Relaxed structures from a DFT study of N on O's site in a stack of amorphous Al2O3 between TaN(001) electrodes with 4.8 more O per nm²

They can include metastable forms and reference structures, such as a clean host or a free molecule. Learned potentials proposed many of the starting structures, and made any amorphous part.

A periodic cell (Al74N66O122Ta65), relaxed in HSE06:
327
Lattice="11.2093 0 0 0 11.2093 0 0.498 0.6534 28.3626" pbc="T T T"
N 5.535 7.968 0.041
N 0.638 0.173 0.116
Ta 2.836 0.626 0.126
N 2.348 2.768 0.128
N 6.639 3.671 0.124
N 10.809 4.546 0.069
N 3.881 5.367 0.095
N 8.271 6.171 0.093
Ta 7.702 8.348 0.1
Ta 0.952 9.149 0.125
Ta 5.269 10.185 0.111
N 9.158 1.94 0.159
N 3.106 9.678 0.174
N 7.421 10.566 0.202
Ta 9.67 10.951 0.235
N 5.936 5.847 2.034
Ta 1.287 7.248 2.028
Ta 4.888 0.936 2.145
N 0.279 2.365 2.125
N 4.559 3.184 2.119
N 1.682 5.042 2.065
Ta 0.336 0.257 2.206
N 7.049 1.553 2.239
Ta 3.8 5.269 2.246
N 10.364 6.661 2.206
N 3.542 7.45 2.177
Ta 5.805 7.95 2.173
Ta 10.07 8.883 2.161
N 2.655 0.65 2.272
Ta 9.293 1.899 2.321
Ta 2.402 2.92 2.323
Ta 6.576 3.838 2.283
N 8.735 4.063 2.284
Ta 10.908 4.391 2.289
Ta 8.135 6.184 2.304
Ta 2.972 9.513 2.344
N 5.105 9.971 2.316
N 7.98 8.398 2.356
N 0.895 9.398 2.416
Ta 7.26 10.513 2.365
N 9.418 10.949 2.447
Ta 11.174 2.309 4.317
Ta 1.886 4.907 4.251
Ta 6.207 5.782 4.253
N 1.357 7.016 4.265
N 0.663 0.177 4.443
Ta 2.753 0.809 4.375
N 4.873 1.029 4.448
Ta 4.278 3.157 4.366
N 6.475 3.55 4.421
N 10.821 4.536 4.443
Ta 3.41 7.605 4.402
N 10.007 8.873 4.433
N 3.214 9.841 4.439
Ta 6.982 1.356 4.453
N 9.007 2.045 4.463
N 2.065 2.811 4.519
N 4.023 5.406 4.454
N 8.378 6.371 4.465
N 5.582 7.902 4.456
Ta 7.7 8.404 4.492
Ta 5.412 10.098 4.453
N 7.629 10.513 4.47
Ta 8.578 4.213 4.599
Ta 1.054 9.201 4.599
Ta 9.707 11.102 4.586
Ta 10.5 6.742 4.657
N 4.492 3.093 6.546
N 1.852 5.114 6.47
Ta 2.936 9.587 6.529
Ta 0.377 0.233 6.646
N 2.652 0.637 6.636
N 7.094 1.579 6.58
Ta 9.283 1.747 6.612
N 0.133 2.41 6.606
Ta 6.667 3.792 6.575
N 6.03 5.844 6.581
Ta 8.17 6.081 6.632
Ta 1.231 7.181 6.566
N 3.487 7.465 6.625
Ta 10.106 8.66 6.615
Ta 7.24 10.551 6.574
Ta 2.243 2.947 6.676
N 8.872 3.957 6.695
Ta 11.054 4.535 6.652
Ta 3.919 5.162 6.671
N 7.888 8.361 6.713
N 5.076 10.088 6.673
N 9.441 10.755 6.671
Ta 4.943 1.011 6.762
N 10.311 6.535 6.845
Ta 5.683 8.01 6.757
N 0.883 9.352 6.858
Ta 6.822 1.453 8.738
N 9.124 1.884 8.74
Ta 1.794 4.788 8.718
N 1.403 7.024 8.735
N 3.03 9.62 8.714
N 7.36 10.531 8.703
Ta 9.706 11.062 8.744
N 2.27 2.7 8.836
Ta 4.494 3.197 8.767
N 6.566 3.64 8.809
Ta 8.651 4.042 8.844
N 10.838 4.451 8.756
N 4.07 5.347 8.792
N 8.168 6.196 8.835
N 9.98 8.799 8.791
Ta 2.512 0.661 8.924
N 4.705 0.919 8.924
Ta 3.619 7.52 8.897
Ta 5.228 9.902 8.884
N 0.521 11.357 8.864
Ta 11.33 2.346 8.96
Ta 10.501 6.686 9.02
Ta 7.735 8.403 8.995
N 5.728 7.754 9.052
Ta 0.905 9.062 9.12
Ta 6.116 5.656 9.373
O 6.631 1.332 10.739
O 8.837 3.941 10.704
O 3.396 7.309 10.7
O 2.78 0.658 10.813
O 11.303 2.269 10.8
O 4.239 2.939 10.766
O 1.802 4.809 10.842
O 8.009 8.769 10.807
O 9.713 11.132 10.843
Al 4.73 1.015 10.936
O 10.609 6.388 10.865
O 0.869 9.199 10.905
O 4.986 10.253 10.883
O 6.163 5.34 11.147
Al 2.91 3.694 11.733
Al 8.892 9.88 11.815
Al 10.644 1.062 11.872
Al 0.704 5.814 11.87
Al 7.694 1.605 12.117
Al 9.607 3.908 12.256
Al 3.299 6.815 12.364
Al 4.299 9.631 12.409
O 9.366 2.147 12.557
Al 2.485 0.711 12.738
O 4.463 0.944 12.705
O 1.542 7.198 12.661
Al 0.953 9.111 12.71
O 2.62 9.973 12.744
O 7.929 11.129 12.748
O 2.211 2.53 12.816
O 6.615 2.863 12.829
Al 6.695 4.739 12.772
O 3.454 5.075 12.811
O 10.172 9.191 12.799
O 11.198 4.492 12.924
O 4.557 7.901 12.882
O 0.592 11.495 12.959
O 8.45 4.882 13.129
O 7.052 7.035 13.216
Al 5.434 1.942 13.818
Al 6.036 8.28 13.924
Al 8.433 6.405 14.037
O 5.158 9.926 13.998
O 5.694 4.892 14.218
Al 0.663 3.635 14.4
Al 3.933 4.564 14.496
O 9.993 7.106 14.513
O 7.85 9.164 14.543
Al 7.939 11.016 14.543
Al 9.97 8.995 14.569
O 0.622 9.265 14.626
O 2.682 0.426 14.739
O 6.623 1.043 14.8
O 4.242 2.762 14.79
Al 0.427 11.47 14.846
O 9.745 11.111 14.909
O 0.77 2.016 14.992
O 2.235 4.118 15.158
Al 3.885 10.375 15.202
Al 2.605 2.169 15.438
O 10.605 4.245 15.579
Al 6.022 5.967 15.597
O 7.795 6.025 15.58
O 3.957 6.075 15.597
O 5.763 7.797 15.629
Al 10.773 6.016 15.727
O 1.253 6.52 15.772
O 3.107 8.869 15.813
Al 1.412 8.329 15.958
Al 7.733 8.926 16.347
O 9.65 9.145 16.401
Al 6.307 0.746 16.545
O 7.683 10.771 16.519
O 4.803 11.016 16.605
O 0.398 11.159 16.648
Al 2.537 5.358 16.654
Al 4.217 7.731 16.651
Al 9.756 11.053 16.886
Al 9.731 3.466 17.011
O 8.111 4.023 17.136
O 2.524 1.887 17.213
O 9.942 6.232 17.224
O 9.685 1.712 17.254
O 6.071 5.458 17.288
O 3.937 4.268 17.359
O 6.215 2.068 17.548
Al 8.062 5.891 17.46
O 0.663 8.318 17.546
N 7.848 7.753 17.66
Al 9.896 7.926 17.732
O 1.512 4.322 17.767
Al 1.563 0.505 17.882
Al 6.519 3.705 17.859
O 3.079 6.861 17.864
O 5.001 8.759 17.972
O 2.617 10.437 18.324
Al 4.32 10.394 18.275
Al 2.953 3.256 18.41
O 10.206 3.858 18.726
Al 4.656 5.361 18.691
Al 1.713 7.665 18.84
Al 6.462 8.046 18.799
O 9.571 10.922 18.76
Al 10.007 1.458 19.002
Al 0.495 4.711 19.086
O 0.569 1.29 19.232
O 8.066 5.452 19.291
O 5.809 4.132 19.422
O 9.92 8.269 19.399
O 0.593 6.389 19.46
O 5.623 6.699 19.546
O 3.293 4.652 19.705
O 7.241 9.307 19.714
O 5.083 11.141 19.688
O 3.083 1.994 19.864
Al 8.995 9.687 20.04
Al 9.016 4.238 20.194
O 9.218 2.299 20.388
Al 6.599 5.476 20.503
O 1.542 8.417 20.458
Al 1.45 2.078 20.559
O 0.942 3.778 20.554
Al 11.03 7.653 20.637
Al 6.434 10.496 20.769
Al 4.358 1.15 20.988
O 8.16 10.988 21.097
O 10.058 5.301 21.313
O 7.592 4.244 21.397
Al 3.649 4.373 21.377
O 9.968 9.039 21.546
Al 8.702 1.279 21.731
O 4.947 5.523 21.712
O 7.684 6.836 21.85
O 5.898 0.662 21.853
O 5.868 9.151 21.903
Al 0.598 4.921 21.975
O 3.517 11.06 22.001
O 4.206 2.799 22.065
O 0.55 6.853 22.149
O 1.362 1.431 22.177
Al 1.744 8.204 22.306
O 2.351 4.96 22.548
O 10.136 0.617 22.586
Al 9.073 6.095 22.609
O 3.512 8.159 22.626
O 1.066 9.857 22.7
Al 6.869 8.005 22.844
Al 4.451 9.741 22.817
Al 10.513 10.087 22.776
Al 4.354 6.606 22.949
O 7.699 2.066 22.966
O 11.164 3.58 23.02
Al 2.095 11.232 23.021
Al 7.43 3.796 23.054
Al 11.18 1.868 23.326
Al 6.485 0.794 23.523
O 8.758 4.732 23.731
Al 4.517 3.046 23.812
O 5.815 7.011 23.843
O 9.763 7.154 23.921
O 5.965 4.122 23.979
O 7.766 8.827 24.094
O 5.585 10.356 24.106
O 5.113 1.534 24.429
O 3.867 5.717 24.409
O 1.577 7.85 24.377
O 3.16 10.349 24.392
Al 2.288 4.925 24.513
O 10.32 9.786 24.525
O 1.058 0.828 24.557
O 2.873 3.185 24.564
Al 10.224 4.101 24.577
O 0.475 5.264 24.638
O 9.975 2.321 24.662
Al 11.327 6.96 24.746
O 7.759 11.444 24.705
Al 5.54 5.56 25.073
Al 9.207 8.432 25.107
Al 6.975 9.944 25.289
Al 4.493 11.323 25.338
Al 2.479 8.966 25.368
Al 8.861 1.316 25.538
Al 2.067 2.008 25.578
Al 11.292 10.796 25.59
O 9.54 4.56 26.265
O 10.563 7.58 26.265
O 3.289 1.053 26.401
O 5.022 4.199 26.369
O 2.279 5.34 26.353
O 6.498 6.353 26.363
O 3.789 8.389 26.363
O 1.346 9.898 26.388
O 7.746 2.19 26.538
O 0.863 2.839 26.482
O 8.165 9.131 26.455
O 5.729 10.685 26.485
O 10.076 11.632 26.505
Ta 9.334 4.642 28.029
Ta 4.956 3.867 28.126
Ta 2.24 5.522 28.123
N 5.377 1.767 28.245
Ta 6.674 6.541 28.175
N 1.789 7.62 28.175
Ta 3.876 8.188 28.236
Ta 7.41 2.134 28.344
Ta 0.551 3.002 28.319
Ta 10.898 7.513 28.288
N 10.409 9.497 28.359
